Relaxed surfaces of GeMn3 (I4/mmm)

Miller indices refer to the conventional cell with roughly a = 3.8 Å, c = 7.3 Å. A slab's termination, or an adsorbate's site, needn't be the most stable one. Unless it was free, the lattice is the bulk crystal's, which may come from another functional.

A (112) slab (4 Ge and 12 Mn atoms, net moment 8.1 μB), relaxed in RPBE:
16
Lattice="4.4832 0 0 0 5.3441 0 0 0 20.7168" pbc="T T F"
Ge 4.481 0 6.909
Mn 2.227 1.313 7.126
Mn 2.227 4.031 7.126
Mn 0.008 2.672 7.179
Mn 2.89 0 9.259
Mn 0.594 1.331 9.276
Ge 2.841 2.672 9.313
Mn 0.594 4.013 9.276
Ge 1.348 0 11.404
Mn 3.594 1.341 11.441
Mn 3.594 4.003 11.441
Mn 1.299 2.672 11.458
Mn 4.181 0 13.538
Mn 1.962 1.359 13.59
Mn 1.962 3.985 13.59
Ge 4.191 2.672 13.808

A (112) slab with H added as an adsorbate (8 Ge, 1 H and 24 Mn atoms, net moment 15.6 μB), relaxed in RPBE with the first 16 atoms held:
33
Lattice="4.4832 5.3441 0 -4.4832 5.3441 0 0 0 20.7168" pbc="T T F"
Ge -0.002 5.344 5.659
Ge 4.481 5.344 5.659
Mn 0.008 2.672 5.929
Mn -2.256 4.031 5.876
Mn 2.227 4.031 5.876
Mn -2.256 6.657 5.876
Mn 2.227 6.657 5.876
Mn 0.008 8.016 5.929
Mn 0.594 1.331 8.026
Mn 0.594 4.013 8.026
Mn -1.593 5.344 8.009
Mn 2.89 5.344 8.009
Mn 0.594 6.675 8.026
Mn 0.594 9.357 8.026
Ge -1.642 2.672 8.063
Ge -1.642 8.016 8.063
Ge -3.145 5.344 10.144
Ge 1.341 5.344 10.145
Mn -0.893 1.334 10.194
Mn 1.302 2.671 10.212
Mn -0.901 4.008 10.19
Mn -0.901 6.68 10.19
Mn 1.302 8.017 10.212
Mn -0.893 9.354 10.194
Mn -2.518 4.012 12.335
Mn 1.957 3.994 12.346
Mn -0.272 5.344 12.29
Mn 4.184 5.344 12.342
Mn -2.518 6.676 12.335
Mn 1.957 6.694 12.346
Ge -0.295 2.68 12.496
Ge -0.295 8.008 12.496
H -3.108 5.344 13.383

A (112) slab with H added as an adsorbate (8 Ge, 1 H and 24 Mn atoms, net moment 15.6 μB), relaxed in RPBE with the first 16 atoms held:
33
Lattice="4.4832 5.3441 0 -4.4832 5.3441 0 0 0 20.7168" pbc="T T F"
Ge -0.002 5.344 5.659
Ge 4.481 5.344 5.659
Mn 0.008 2.672 5.929
Mn -2.256 4.031 5.876
Mn 2.227 4.031 5.876
Mn -2.256 6.657 5.876
Mn 2.227 6.657 5.876
Mn 0.008 8.016 5.929
Mn 0.594 1.331 8.026
Mn 0.594 4.013 8.026
Mn -1.593 5.344 8.009
Mn 2.89 5.344 8.009
Mn 0.594 6.675 8.026
Mn 0.594 9.357 8.026
Ge -1.642 2.672 8.063
Ge -1.642 8.016 8.063
Ge -3.136 5.344 10.146
Mn -0.897 1.336 10.181
Mn 1.306 2.667 10.21
Mn -0.886 4.005 10.195
Ge 1.339 5.344 10.157
Mn -0.886 6.683 10.195
Mn 1.306 8.021 10.21
Mn -0.897 9.353 10.181
Mn -2.526 3.991 12.33
Mn -0.279 5.344 12.343
Mn 4.165 5.344 12.286
Mn -2.526 6.697 12.33
Mn 1.964 3.992 12.353
Mn 1.964 6.696 12.353
Ge -0.281 2.655 12.505
Ge -0.281 8.033 12.505
H -1.984 5.344 13.362

A (112) slab with N added as an adsorbate (8 Ge, 24 Mn and 1 N atoms, net moment 16.5 μB), relaxed in RPBE with the first 16 atoms held:
33
Lattice="4.4832 5.3441 0 -4.4832 5.3441 0 0 0 20.7168" pbc="T T F"
Ge -0.002 5.344 5.659
Ge 4.481 5.344 5.659
Mn 0.008 2.672 5.929
Mn -2.256 4.031 5.876
Mn 2.227 4.031 5.876
Mn -2.256 6.657 5.876
Mn 2.227 6.657 5.876
Mn 0.008 8.016 5.929
Mn 0.594 1.331 8.026
Mn 0.594 4.013 8.026
Mn -1.593 5.344 8.009
Mn 2.89 5.344 8.009
Mn 0.594 6.675 8.026
Mn 0.594 9.357 8.026
Ge -1.642 2.672 8.063
Ge -1.642 8.016 8.063
Mn -0.906 1.334 10.156
Mn 1.317 2.663 10.215
Mn -0.896 4.013 10.201
Ge -3.143 5.344 10.151
Ge 1.335 5.344 10.177
Mn -0.896 6.675 10.201
Mn 1.317 8.025 10.215
Mn -0.906 9.354 10.156
Mn 4.103 5.344 12.226
Mn -0.299 5.344 12.339
Ge -0.308 2.633 12.433
Mn -2.566 4.028 12.399
Mn 1.917 3.997 12.391
Mn -2.566 6.66 12.399
Mn 1.917 6.691 12.391
Ge -0.308 8.055 12.433
N -1.721 5.344 13.403

A (112) slab with N added as an adsorbate (8 Ge, 24 Mn and 1 N atoms, net moment 14.1 μB), relaxed in RPBE with the first 16 atoms held:
33
Lattice="4.4832 5.3441 0 -4.4832 5.3441 0 0 0 20.7168" pbc="T T F"
Ge -0.002 5.344 5.659
Ge 4.481 5.344 5.659
Mn 0.008 2.672 5.929
Mn -2.256 4.031 5.876
Mn 2.227 4.031 5.876
Mn -2.256 6.657 5.876
Mn 2.227 6.657 5.876
Mn 0.008 8.016 5.929
Mn 0.594 1.331 8.026
Mn 0.594 4.013 8.026
Mn -1.593 5.344 8.009
Mn 2.89 5.344 8.009
Mn 0.594 6.675 8.026
Mn 0.594 9.357 8.026
Ge -1.642 2.672 8.063
Ge -1.642 8.016 8.063
Ge 1.331 5.344 10.148
Mn -0.882 1.324 10.215
Mn 1.283 2.689 10.186
Mn -0.925 4.007 10.189
Ge -3.149 5.344 10.151
Mn -0.925 6.681 10.189
Mn 1.283 7.999 10.186
Mn -0.882 9.364 10.215
Mn -2.521 3.996 12.293
Mn 1.964 3.984 12.347
Mn -0.27 5.344 12.299
Mn -2.521 6.692 12.293
Mn 1.964 6.704 12.347
Ge -0.299 2.692 12.457
Mn 4.194 5.344 12.493
Ge -0.299 7.996 12.457
N -3.068 5.344 13.347

A (112) slab (8 Ge and 24 Mn atoms, net moment 16.1 μB), relaxed in RPBE with the first 16 atoms held:
32
Lattice="4.4832 5.3441 0 -4.4832 5.3441 0 0 0 20.7168" pbc="T T F"
Ge -0.002 5.344 5.659
Ge 4.481 5.344 5.659
Mn 0.008 2.672 5.929
Mn -2.256 4.031 5.876
Mn 2.227 4.031 5.876
Mn -2.256 6.657 5.876
Mn 2.227 6.657 5.876
Mn 0.008 8.016 5.929
Mn 0.594 1.331 8.026
Mn 0.594 4.013 8.026
Mn -1.593 5.344 8.009
Mn 2.89 5.344 8.009
Mn 0.594 6.675 8.026
Mn 0.594 9.357 8.026
Ge -1.642 2.672 8.063
Ge -1.642 8.016 8.063
Mn -0.887 1.34 10.191
Mn 1.302 2.672 10.209
Mn -0.887 4.004 10.191
Ge -3.133 5.344 10.153
Ge 1.35 5.344 10.153
Mn -0.887 6.684 10.191
Mn 1.302 8.016 10.209
Mn -0.887 9.348 10.191
Mn -2.519 3.987 12.347
Mn 1.964 3.987 12.345
Mn -0.298 5.344 12.291
Mn 4.183 5.344 12.29
Mn -2.519 6.701 12.347
Mn 1.964 6.701 12.345
Ge -0.29 2.672 12.558
Ge -0.29 8.016 12.558
